Relaxed crystal structures

LiScSn3O8 (P63mc), relaxed in HSE06:
{"group": "P6_3mc", "cell": {"a": 6.232, "c": 9.528}, "sites": [["Li", "2b", "1/3", "2/3", 0.995], ["Sc", "2b", "1/3", "2/3", 0.383], ["Sn", "6c", 0.1661, 0.8339, 0.6679], ["O", "2a", 0, 0, 0.0623], ["O", "2b", "1/3", "2/3", 0.7829], ["O", "6c", 0.1668, 0.8332, 0.2737], ["O", "6c", 0.4798, 0.5202, 0.5431]]}

MgZnSn3O8 (P63mc), relaxed in HSE06:
{"group": "P6_3mc", "cell": {"a": 6.218, "c": 9.398}, "sites": [["Zn", "2b", "1/3", "2/3", 0.997], ["Mg", "2b", "1/3", "2/3", 0.3691], ["Sn", "6c", 0.1639, 0.8361, 0.6588], ["O", "2a", 0, 0, 0.0459], ["O", "2b", "1/3", "2/3", 0.7753], ["O", "6c", 0.1677, 0.8323, 0.2613], ["O", "6c", 0.4822, 0.5178, 0.5324]]}

LiAlSn3O8 (P63mc), relaxed in HSE06:
{"group": "P6_3mc", "cell": {"a": 6.184, "c": 8.889}, "sites": [["Li", "2b", "1/3", "2/3", 0.005], ["Al", "2b", "1/3", "2/3", 0.3837], ["Sn", "6c", 0.167, 0.833, 0.6674], ["O", "2a", 0, 0, 0.0577], ["O", "2b", "1/3", "2/3", 0.7885], ["O", "6c", 0.1778, 0.8222, 0.2724], ["O", "6c", 0.4743, 0.5257, 0.5275]]}

CaMgSn3O8 (P63mc), relaxed in HSE06:
{"group": "P6_3mc", "cell": {"a": 6.281, "c": 10.089}, "sites": [["Mg", "2b", "1/3", "2/3", 0.982], ["Ca", "2b", "1/3", "2/3", 0.3645], ["Sn", "6c", 0.1634, 0.8366, 0.6499], ["O", "2a", 0, 0, 0.0413], ["O", "2b", "1/3", "2/3", 0.7646], ["O", "6c", 0.1589, 0.8411, 0.2482], ["O", "6c", 0.4867, 0.5133, 0.5373]]}
